Relaxed crystal structures

Y2Mo2O7 (Fd-3m), relaxed in r2SCANh:
{"group": "Fd-3m", "origin": 2, "cell": {"a": 10.255}, "sites": [["Y", "16c", 0, 0, 0], ["Mo", "16d", 0.5, 0.5, 0.5], ["O", "8a", 0.125, 0.125, 0.125], ["O", "48f", 0.4131, 0.125, 0.125]]}

Mn2Sb2O7 (Fd-3m), relaxed in r2SCAN:
{"group": "Fd-3m", "origin": 2, "cell": {"a": 10.163}, "sites": [["Mn", "16c", 0, 0, 0], ["Sb", "16d", 0.5, 0.5, 0.5], ["O", "8a", 0.125, 0.125, 0.125], ["O", "48f", 0.4229, 0.125, 0.125]]}

Y2W2O7 (R3m), relaxed in r2SCAN:
{"group": "R3m", "cell": {"a": 7.296, "c": 17.534}, "sites": [["Y", "3a", 0, 0, 0], ["Y", "9b", 0.1652, 0.8348, 0.8327], ["W", "3a", 0, 0, 0.4899], ["W", "9b", 0.166, 0.834, 0.3314], ["O", "3a", 0, 0, 0.1262], ["O", "3a", 0, 0, 0.8761], ["O", "9b", 0.1429, 0.8571, 0.6911], ["O", "9b", 0.1527, 0.8473, 0.4467], ["O", "9b", 0.1926, 0.8074, 0.9701], ["O", "9b", 0.1954, 0.8046, 0.2191]]}
